Relaxed structures: I-42d SiO2(101) on P212121 As2O5(110)

4 cells of SiO2(101) on 1 of As2O5(110), with [10-1] along [001]; the film is strained by −1.1% and −1.5% in the plane and +0.1% along its normal. The learned potential PET-MAD placed the film on the substrate, for up to three pairs of terminations. DFT then relaxed up to 6 Å on each side of the interface, with the rest of the substrate held and the rest of the film rigid, and the same atoms of each slab alone.

The interface (40 As, 180 O and 40 Si atoms), relaxed in r2SCAN+rVV10:
260
Lattice="8.6553 0 0 0 9.6615 0 0 0 56" pbc="T T F"
As 5.027 3.077 7.116
O 4.504 1.377 7.325
O 1.196 4.072 7.272
O 7.207 9.406 7.415
O 3.886 3.859 8.231
O 2.134 1.734 8.257
O 6.436 3.095 8.266
As 2.171 3.48 8.393
O 8.64 6.269 8.537
O 4.54 8.834 8.474
As 3.484 0.615 8.557
O 1.417 6.356 8.694
As 6.296 8.984 8.665
O 2.105 9.096 8.675
O 6.478 7.388 9.286
As 1.75 7.778 9.691
O 6.401 0.535 9.931
As 6.751 3.48 9.888
O 2.134 3.974 10.046
O 3.821 1.266 10.097
O 8.39 3.088 10.055
O 6.548 5.15 10.144
As 7.805 6.527 10.17
O 0.22 8.078 10.311
O 2.932 7.307 10.785
O 5.683 2.778 10.987
O 0.345 5.558 11.123
As 5.22 0.954 11.215
As 0.849 3.838 11.331
O 1.446 2.078 11.532
O 4.782 8.909 11.478
O 7.186 7.247 11.701
O 2.224 9.386 12.186
O 6.615 0.807 12.373
As 3.501 8.086 12.421
O 4.162 1.667 12.545
O 2.156 4.392 12.521
O 4.537 6.582 12.515
As 2.481 1.356 12.638
O 8.301 3.447 12.631
As 6.199 6.658 12.901
O 6.438 5.05 13.333
O 2.111 7.181 13.286
As 1.872 5.573 13.718
As 6.784 1.234 13.986
O 3.959 8.81 13.976
O 8.449 0.879 14.133
O 0.206 5.641 14.096
O 6.478 7.888 14.053
O 2.217 1.84 14.22
As 7.803 4.154 14.207
O 6.505 2.867 14.401
O 2.88 5.011 14.95
O 5.776 0.5 15.125
O 0.368 3.299 15.218
As 5.18 8.419 15.241
As 0.852 1.588 15.445
O 4.696 6.708 15.468
O 1.448 9.507 15.561
O 7.207 4.996 15.736
O 2.177 7.14 16.285
As 3.476 5.853 16.48
O 6.545 8.167 16.466
O 2.151 2.118 16.633
O 4.534 4.366 16.59
O 4.122 9.128 16.553
O 8.287 1.197 16.71
As 2.456 8.773 16.7
As 6.199 4.434 16.968
O 6.438 2.826 17.4
O 2.111 4.957 17.353
As 1.872 3.349 17.785
O 3.959 6.586 18.043
O 6.478 5.665 18.12
As 6.784 8.671 18.053
O 0.206 3.418 18.162
O 8.449 8.316 18.2
As 7.803 1.93 18.273
O 2.217 9.277 18.287
O 6.505 0.643 18.468
O 2.88 2.787 19.017
O 5.776 7.938 19.192
O 0.368 1.075 19.285
As 5.18 6.195 19.308
O 4.696 4.484 19.535
As 0.852 9.026 19.512
O 1.448 7.283 19.628
O 7.207 2.773 19.803
O 2.177 4.916 20.352
As 3.476 3.629 20.547
O 6.545 5.943 20.533
O 4.122 6.904 20.62
O 4.534 2.142 20.657
O 2.151 9.556 20.7
As 2.456 6.55 20.766
O 8.287 8.635 20.777
As 6.199 2.21 21.035
O 2.111 2.734 21.42
O 6.438 0.602 21.467
As 1.866 1.119 21.859
O 3.955 4.45 22.06
As 6.777 6.428 22.128
O 0.212 1.18 22.173
O 6.452 3.448 22.184
O 8.437 6.095 22.311
O 2.224 7.093 22.35
As 7.789 9.369 22.352
O 6.48 8.058 22.476
O 2.751 0.4 23.152
O 4.541 2.251 23.289
As 5.088 3.955 23.318
O 5.843 5.632 23.326
O 0.346 8.494 23.418
As 0.893 6.831 23.582
O 1.508 5.106 23.672
O 7.256 0.616 23.82
O 1.974 2.555 24.099
As 3.618 1.325 24.428
O 4.719 9.565 24.53
O 6.194 3.378 24.682
As 2.295 4.052 24.719
O 3.953 4.513 24.679
O 2.351 7.454 24.846
O 8.539 6.312 24.959
As 6.328 0.099 25.162
O 6.734 8.079 25.169
O 3.528 1.783 25.982
O 8.232 3.72 26.139
As 6.563 4.125 26.112
O 6.343 5.795 26.18
As 7.683 7.126 26.286
O 1.966 4.19 26.419
O 6.587 1.01 26.461
As 2.059 7.809 26.459
O 0.443 8.331 26.607
O 2.807 6.463 27.306
O 2.882 9.065 27.316
As 0.545 4.47 27.452
O 8.64 6.082 27.486
O 5.802 3.604 27.569
O 6.819 7.813 27.637
O 8.168 3.735 28.649
O 1.655 4.734 28.783
Si 6.606 4.088 28.948
Si 2.473 6.118 28.923
Si 3.205 8.704 28.913
Si 6.12 7.28 28.969
O 4.609 7.891 28.979
O 6.196 5.646 29.187
O 2.031 7.629 29.368
O 3.066 0.306 29.921
O 6.395 3.144 30.229
O 3.387 5.641 30.183
O 6.929 7.965 30.184
Si 2.919 0.053 31.54
O 8.298 1.597 31.647
Si 7.106 2.695 31.624
Si 3.049 4.97 31.626
O 3.977 3.665 31.681
O 8.43 6.459 31.746
Si 7.223 7.526 31.692
O 3.872 8.431 31.736
O 1.516 4.578 31.983
O 1.411 9.394 32.009
O 5.904 6.817 32.3
O 5.904 1.973 32.417
O 7.643 4.012 32.39
O 3.393 1.273 32.482
Si 0.032 0.335 32.598
Si 0.124 5.137 32.599
O 7.568 8.838 32.552
Si 4.413 2.501 32.692
Si 4.432 7.306 32.726
O 3.462 6.027 32.778
O 0.134 0.73 34.175
O 4.461 3.145 34.175
O 0.134 5.561 34.175
O 4.461 7.976 34.175
Si 0.208 0.192 35.693
Si 4.536 2.608 35.693
Si 0.208 5.023 35.693
Si 4.536 7.439 35.693
O 5.614 1.413 35.755
O 1.286 3.829 35.755
O 5.614 6.244 35.755
O 1.286 8.659 35.755
O 3.118 2.034 36.205
O 7.446 4.449 36.205
O 3.118 6.865 36.205
O 7.446 9.28 36.205
Si 6.03 0.192 36.72
O 0.623 1.413 36.661
Si 1.703 2.607 36.72
O 4.951 3.828 36.661
Si 6.03 5.023 36.72
O 0.623 6.244 36.661
Si 1.703 7.438 36.72
O 4.951 8.659 36.661
O 6.11 0.73 38.239
O 1.783 3.145 38.239
O 6.11 5.561 38.239
O 1.783 7.976 38.239
Si 6.185 0.192 39.757
O 2.935 1.413 39.819
Si 1.857 2.608 39.757
O 7.263 3.829 39.819
Si 6.185 5.023 39.757
O 2.935 6.244 39.819
Si 1.857 7.439 39.757
O 7.263 8.659 39.819
O 0.44 2.034 40.269
O 4.767 4.449 40.269
O 0.44 6.865 40.269
O 4.767 9.28 40.269
O 6.6 1.413 40.725
O 2.272 3.828 40.725
O 6.6 6.244 40.725
O 2.272 8.659 40.725
Si 3.352 0.192 40.784
Si 7.679 2.607 40.784
Si 3.352 5.023 40.784
Si 7.679 7.438 40.784
O 3.432 0.73 42.302
O 7.76 3.145 42.302
O 3.432 5.561 42.302
O 7.76 7.976 42.302
Si 7.612 2.364 43.695
Si 7.612 7.194 43.695
Si 3.317 0.086 43.784
O 4.292 3.642 43.766
Si 3.317 4.916 43.784
O 4.292 8.472 43.766
O 8.615 1.131 43.875
O 6.115 1.821 43.896
O 8.615 5.962 43.875
O 6.115 6.652 43.896
O 1.848 4.311 44.124
O 1.848 9.142 44.124
Si 4.838 2.442 44.678
Si 4.838 7.273 44.678
O 3.763 1.25 44.831
O 3.763 6.081 44.831
O 7.962 3.514 44.924
Si 0.505 4.804 44.866
O 7.962 8.345 44.924
Si 0.505 9.635 44.866
O 5.42 3.205 45.999
O 5.42 8.036 45.999
O 0.781 0.337 46.377
O 0.781 5.167 46.377
Si 6.949 3.065 46.521
Si 6.949 7.896 46.521
O 7.221 1.523 46.646
O 7.221 6.354 46.646
Si 8.322 0.645 47.608
O 7.472 4.053 47.609
Si 8.322 5.476 47.608
O 7.472 8.884 47.609
O 0.143 1.332 48.867
O 0.143 6.163 48.867

The strained slab of I-42d SiO2(101) alone (80 O and 40 Si atoms), relaxed in r2SCAN+rVV10:
120
Lattice="8.6553 0 0 0 9.6615 0 0 0 34.56" pbc="T T F"
O 7.623 3.843 6.701
O 7.622 8.669 6.7
Si 8.124 3.152 7.942
Si 8.123 7.981 7.942
O 0.487 1.809 7.965
O 0.489 6.64 7.965
Si 0.941 0.739 8.99
O 0.466 4.078 8.987
Si 0.943 5.569 8.99
O 0.463 8.909 8.986
O 7.043 2.699 9.17
O 7.042 7.527 9.169
O 2.473 0.757 9.52
O 2.474 5.589 9.521
O 8.614 1.219 10.674
Si 7.356 2.424 10.681
O 4.105 3.658 10.731
O 8.615 6.05 10.675
Si 7.356 7.254 10.68
O 4.104 8.489 10.73
Si 3.032 0.035 10.865
Si 3.033 4.865 10.866
O 6.044 1.898 11.457
O 6.043 6.729 11.456
O 7.856 3.645 11.633
O 1.73 4.265 11.634
O 7.855 8.476 11.631
O 1.73 9.096 11.633
Si 0.247 0.005 11.822
O 3.599 1.218 11.79
Si 4.566 2.497 11.776
Si 0.247 4.836 11.822
O 3.599 6.049 11.791
Si 4.566 7.328 11.776
O 0.117 0.731 13.257
O 4.444 3.146 13.257
O 0.117 5.562 13.257
O 4.444 7.977 13.257
Si 0.191 0.193 14.775
O 5.597 1.414 14.837
Si 4.519 2.609 14.775
O 1.27 3.83 14.837
Si 0.191 5.024 14.775
O 5.597 6.245 14.837
Si 4.519 7.439 14.775
O 1.27 8.661 14.837
O 3.102 2.035 15.287
O 7.429 4.45 15.287
O 3.102 6.866 15.287
O 7.429 9.281 15.287
O 0.607 1.414 15.743
O 4.934 3.829 15.743
O 0.607 6.245 15.743
O 4.934 8.66 15.743
Si 6.013 0.193 15.802
Si 1.686 2.608 15.802
Si 6.013 5.024 15.802
Si 1.686 7.439 15.802
O 6.094 0.731 17.321
O 1.766 3.146 17.321
O 6.094 5.562 17.321
O 1.766 7.977 17.321
Si 6.168 0.193 18.839
Si 1.84 2.609 18.839
Si 6.168 5.024 18.839
Si 1.84 7.439 18.839
O 2.919 1.414 18.901
O 7.246 3.83 18.901
O 2.919 6.245 18.901
O 7.246 8.661 18.901
O 0.423 2.035 19.351
O 4.751 4.45 19.351
O 0.423 6.866 19.351
O 4.751 9.281 19.351
O 6.583 1.414 19.807
O 2.256 3.829 19.807
O 6.583 6.245 19.807
O 2.256 8.66 19.807
Si 3.335 0.193 19.866
Si 7.663 2.608 19.866
Si 3.335 5.024 19.866
Si 7.663 7.439 19.866
O 3.415 0.731 21.384
O 7.743 3.146 21.384
O 3.415 5.562 21.384
O 7.743 7.977 21.384
Si 7.595 2.365 22.777
O 4.275 3.643 22.848
Si 7.595 7.196 22.777
O 4.275 8.473 22.848
Si 3.3 0.087 22.866
Si 3.3 4.917 22.866
O 8.599 1.132 22.957
O 6.099 1.823 22.978
O 8.599 5.963 22.957
O 6.099 6.653 22.978
O 1.831 4.312 23.206
O 1.831 9.143 23.206
Si 4.821 2.443 23.76
Si 4.821 7.274 23.76
O 3.746 1.251 23.913
Si 0.488 4.805 23.948
O 3.746 6.082 23.913
Si 0.488 9.636 23.948
O 7.945 3.515 24.006
O 7.945 8.346 24.006
O 5.403 3.206 25.081
O 5.403 8.037 25.081
O 0.764 0.338 25.458
O 0.764 5.168 25.458
Si 6.932 3.066 25.603
Si 6.932 7.897 25.603
O 7.204 1.524 25.728
O 7.204 6.355 25.728
Si 8.305 0.646 26.69
O 7.455 4.054 26.691
Si 8.305 5.477 26.69
O 7.455 8.885 26.691
O 0.126 1.333 27.949
O 0.126 6.164 27.949

The interface (40 As, 180 O and 40 Si atoms), relaxed in r2SCAN+rVV10:
260
Lattice="8.6553 0 0 0 9.6615 0 0 0 56" pbc="T T F"
As 5.027 3.077 7.579
O 1.196 4.072 7.735
O 4.504 1.377 7.788
O 7.207 9.406 7.878
O 2.134 1.734 8.72
O 6.436 3.095 8.729
O 3.886 3.859 8.694
As 2.171 3.48 8.856
O 4.54 8.834 8.937
As 3.484 0.615 9.02
O 8.64 6.269 9
As 6.296 8.984 9.128
O 2.105 9.096 9.138
O 1.417 6.356 9.157
O 6.478 7.388 9.748
As 1.75 7.778 10.154
O 6.401 0.535 10.394
As 6.751 3.48 10.351
O 8.39 3.088 10.518
O 2.134 3.974 10.509
O 3.821 1.266 10.56
O 6.548 5.15 10.607
As 7.805 6.527 10.633
O 0.22 8.078 10.774
O 2.932 7.307 11.248
O 5.683 2.778 11.45
O 0.345 5.558 11.586
As 5.22 0.954 11.678
As 0.849 3.838 11.794
O 4.782 8.909 11.941
O 1.446 2.078 11.995
O 7.186 7.247 12.164
O 2.224 9.386 12.649
O 6.615 0.807 12.835
As 3.501 8.086 12.884
O 4.162 1.667 13.008
O 2.156 4.392 12.984
O 4.537 6.582 12.978
As 2.481 1.356 13.101
O 8.301 3.447 13.094
As 6.199 6.658 13.364
O 2.111 7.181 13.749
O 6.438 5.05 13.796
As 1.872 5.573 14.181
As 6.784 1.234 14.449
O 3.959 8.81 14.439
O 6.478 7.888 14.516
O 8.449 0.879 14.596
O 0.206 5.641 14.559
O 2.217 1.84 14.683
As 7.803 4.154 14.669
O 6.505 2.867 14.864
O 2.88 5.011 15.413
O 5.776 0.5 15.588
O 0.368 3.299 15.681
As 5.18 8.419 15.704
As 0.852 1.588 15.908
O 4.696 6.708 15.931
O 1.448 9.507 16.024
O 7.207 4.996 16.199
O 2.177 7.14 16.748
As 3.476 5.853 16.943
O 6.545 8.167 16.929
O 4.122 9.128 17.016
O 2.151 2.118 17.096
O 4.534 4.366 17.053
O 8.287 1.197 17.173
As 2.456 8.773 17.163
As 6.199 4.434 17.431
O 2.111 4.957 17.816
O 6.438 2.826 17.863
As 1.872 3.349 18.248
O 3.959 6.586 18.506
As 6.784 8.671 18.516
O 0.206 3.418 18.625
O 6.478 5.665 18.583
As 7.803 1.93 18.736
O 8.449 8.316 18.663
O 2.217 9.277 18.75
O 6.505 0.643 18.931
O 2.88 2.787 19.48
O 0.368 1.075 19.748
O 5.776 7.938 19.655
As 5.18 6.195 19.771
O 4.696 4.484 19.998
As 0.852 9.026 19.975
O 1.448 7.283 20.091
O 7.207 2.773 20.266
O 2.177 4.916 20.815
As 3.476 3.629 21.009
O 6.545 5.943 20.996
O 4.534 2.142 21.12
O 4.122 6.904 21.083
As 2.456 6.55 21.229
O 8.287 8.635 21.24
O 2.151 9.556 21.163
As 6.199 2.21 21.498
O 6.438 0.602 21.93
O 2.111 2.734 21.883
As 1.848 1.125 22.343
O 4.025 4.441 22.471
O 8.533 6.194 22.589
As 6.845 6.423 22.572
O 0.151 1.218 22.683
As 7.8 9.355 22.741
O 6.468 3.318 22.764
O 2.273 7.145 22.795
O 6.503 8.053 23.014
O 2.761 0.539 23.656
As 5.071 3.966 23.827
O 5.995 5.57 23.762
O 0.356 8.611 23.768
O 4.434 2.332 23.986
As 0.922 6.847 23.965
O 1.428 5.165 24.191
O 1.828 2.778 24.526
O 6.993 0.735 24.723
O 3.988 4.909 24.901
O 8.112 6.55 25.015
As 3.158 1.634 25.116
O 2.004 7.556 25.246
As 2.451 4.223 25.303
O 6.137 3.455 25.437
O 4.338 0.395 25.783
As 6.031 0.29 25.981
O 1.885 0.671 26.116
O 3.322 2.89 26.345
O 6.091 8.237 26.266
As 7.539 7.267 26.432
As 1.59 8.702 26.447
O 6.223 6.024 26.625
O 8.51 8.786 26.579
O 8.364 4.16 26.707
As 6.676 4.399 26.685
O 2.093 5.223 26.672
O 6.281 0.838 27.607
O 8.521 6.593 27.701
As 0.84 5.023 27.836
O 2.332 8.068 27.778
O 6.175 4.027 28.267
O 1.277 3.456 28.463
O 1.735 5.916 29.039
Si 6.355 0.426 29.229
Si 1.987 7.578 29.527
O 3.707 3.209 29.627
O 6.086 8.539 29.647
O 7.8 0.957 29.688
Si 6.56 4.785 29.715
O 8.17 5.079 29.679
O 1.032 8.9 29.66
Si 2.109 3.112 29.83
O 3.576 7.741 29.8
O 5.674 6.077 30.027
O 5.226 1.211 30.051
O 1.653 1.649 30.304
Si 5.026 7.526 30.406
Si 0.508 0.519 30.453
Si 4.852 2.659 30.626
O 6.167 3.607 30.72
Si 0.762 5.466 30.823
O 1.738 4.182 30.963
O 1.391 6.944 31.027
O 0.17 0.315 32.029
O 4.795 7.64 32.015
O 4.314 2.588 32.133
O 8.482 5.216 32.12
Si 4.397 8.094 33.531
Si 0.042 0.847 33.553
O 7.611 2.042 33.65
Si 4.352 3.267 33.593
Si 0.001 5.712 33.62
O 3.292 9.281 33.635
O 3.291 4.474 33.65
O 7.574 6.884 33.688
O 1.449 1.433 34.098
O 5.776 3.849 34.098
O 1.449 6.264 34.098
O 5.776 8.679 34.098
Si 2.864 0.86 34.614
O 3.944 2.054 34.554
Si 7.192 3.275 34.614
O 8.271 4.47 34.554
Si 2.864 5.691 34.614
O 3.944 6.885 34.554
Si 7.192 8.106 34.614
O 8.271 9.3 34.554
O 2.784 0.322 36.132
O 7.112 2.737 36.132
O 2.784 5.153 36.132
O 7.112 7.568 36.132
Si 2.71 0.859 37.651
O 1.632 2.054 37.712
Si 7.038 3.275 37.651
O 5.959 4.469 37.712
Si 2.71 5.69 37.651
O 1.632 6.885 37.712
Si 7.038 8.105 37.651
O 5.959 9.3 37.712
O 4.127 1.433 38.162
O 8.455 3.849 38.162
O 4.127 6.264 38.162
O 8.455 8.679 38.162
O 6.622 2.054 38.618
O 2.295 4.47 38.618
O 6.622 6.885 38.618
O 2.295 9.3 38.618
Si 5.543 0.86 38.677
Si 1.215 3.275 38.677
Si 5.543 5.691 38.677
Si 1.215 8.106 38.677
O 5.463 0.322 40.196
O 1.135 2.737 40.196
O 5.463 5.153 40.196
O 1.135 7.568 40.196
Si 5.388 0.859 41.714
Si 1.061 3.275 41.714
Si 5.388 5.69 41.714
Si 1.061 8.105 41.714
O 4.31 2.054 41.776
O 8.638 4.469 41.776
O 4.31 6.885 41.776
O 8.638 9.3 41.776
O 6.806 1.433 42.226
O 2.478 3.849 42.226
O 6.806 6.264 42.226
O 2.478 8.679 42.226
Si 8.221 0.86 42.741
O 0.645 2.054 42.682
Si 3.894 3.275 42.741
O 4.973 4.47 42.682
Si 8.221 5.691 42.741
O 0.645 6.885 42.682
Si 3.894 8.106 42.741
O 4.973 9.3 42.682
O 8.105 0.341 44.287
O 3.839 2.762 44.269
O 8.105 5.172 44.287
O 3.839 7.593 44.269
Si 8.258 0.985 45.762
Si 3.647 3.312 45.779
O 2.682 4.573 45.806
Si 8.258 5.816 45.762
Si 3.647 8.143 45.779
O 2.682 9.403 45.806
O 7.054 2.109 45.874
O 7.054 6.94 45.874
O 0.971 1.608 46.181
O 5.152 3.965 46.217
O 0.971 6.439 46.181
O 5.152 8.796 46.217
Si 6.644 3.559 46.266
Si 6.644 8.389 46.266
O 7.717 4.598 46.741
O 7.717 9.429 46.741
O 3.424 2.089 46.767
O 3.424 6.919 46.767
Si 2.299 0.894 46.963
Si 2.299 5.725 46.963
O 2.011 0.335 48.361
O 2.011 5.166 48.361

The strained slab of I-42d SiO2(101) alone (80 O and 40 Si atoms), relaxed in r2SCAN+rVV10:
120
Lattice="8.6553 0 0 0 9.6615 0 0 0 33.6" pbc="T T F"
O 2.302 1.441 6.817
O 2.135 6.606 6.82
O 2.26 4.028 7.609
Si 2.886 2.578 7.877
Si 1.584 5.457 7.881
O 8.623 0.486 7.986
O 4.503 2.68 7.961
O 8.627 5.298 7.971
O 4.499 7.502 7.974
Si 1.584 0.632 8.074
Si 2.879 7.407 8.069
O 2.252 8.858 8.336
O 6.868 3.559 9.03
O 6.87 8.394 9.04
O 2.145 1.781 9.142
O 2.305 6.27 9.144
Si 7.562 0.183 9.187
O 6.266 1.134 9.229
Si 5.581 2.589 9.181
Si 7.574 5.005 9.18
O 6.284 5.966 9.218
Si 5.591 7.414 9.184
O 8.525 0.282 10.495
O 4.642 2.817 10.478
O 8.522 5.106 10.493
O 4.643 7.639 10.48
Si 0.004 0.863 11.999
Si 4.363 3.281 11.992
Si 0.005 5.691 11.995
Si 4.364 8.111 11.994
O 7.593 2.067 12.064
O 3.267 4.461 12.064
O 7.594 6.899 12.063
O 3.267 9.293 12.06
O 1.437 1.439 12.514
O 5.764 3.854 12.514
O 1.437 6.27 12.514
O 5.764 8.685 12.514
Si 2.852 0.866 13.03
O 3.932 2.06 12.97
Si 7.18 3.281 13.03
O 8.259 4.476 12.97
Si 2.852 5.697 13.03
O 3.932 6.891 12.97
Si 7.18 8.112 13.03
O 8.259 9.306 12.97
O 2.772 0.328 14.548
O 7.1 2.743 14.548
O 2.772 5.159 14.548
O 7.1 7.574 14.548
Si 2.698 0.865 16.067
O 1.62 2.06 16.128
Si 7.026 3.281 16.067
O 5.947 4.475 16.128
Si 2.698 5.696 16.067
O 1.62 6.891 16.128
Si 7.026 8.111 16.067
O 5.947 9.306 16.128
O 4.115 1.439 16.578
O 8.443 3.854 16.578
O 4.115 6.27 16.578
O 8.443 8.685 16.578
O 6.61 2.06 17.034
O 2.283 4.476 17.034
O 6.61 6.891 17.034
O 2.283 9.306 17.034
Si 5.531 0.866 17.094
Si 1.203 3.281 17.094
Si 5.531 5.697 17.094
Si 1.203 8.112 17.094
O 5.451 0.328 18.612
O 1.123 2.743 18.612
O 5.451 5.159 18.612
O 1.123 7.574 18.612
Si 5.377 0.865 20.131
Si 1.049 3.281 20.131
Si 5.377 5.696 20.131
Si 1.049 8.111 20.131
O 4.298 2.06 20.192
O 8.626 4.475 20.192
O 4.298 6.891 20.192
O 8.626 9.306 20.192
O 6.794 1.439 20.642
O 2.466 3.854 20.642
O 6.794 6.27 20.642
O 2.466 8.685 20.642
O 0.633 2.06 21.098
O 4.961 4.476 21.098
O 0.633 6.891 21.098
O 4.961 9.306 21.098
Si 8.209 0.866 21.157
Si 3.882 3.281 21.157
Si 8.209 5.697 21.157
Si 3.882 8.112 21.157
O 8.093 0.347 22.703
O 3.827 2.768 22.685
O 8.093 5.178 22.703
O 3.827 7.599 22.685
Si 8.246 0.991 24.178
Si 3.635 3.318 24.195
O 2.67 4.579 24.222
Si 8.246 5.822 24.178
Si 3.635 8.149 24.195
O 2.67 9.409 24.222
O 7.042 2.115 24.29
O 7.042 6.946 24.29
O 0.959 1.614 24.597
O 5.14 3.971 24.633
O 0.959 6.445 24.597
O 5.14 8.802 24.633
Si 6.632 3.564 24.682
Si 6.632 8.395 24.682
O 3.412 2.095 25.184
O 7.705 4.604 25.157
O 3.412 6.925 25.184
O 7.705 9.435 25.157
Si 2.287 0.9 25.379
Si 2.287 5.731 25.379
O 1.999 0.341 26.777
O 1.999 5.172 26.777
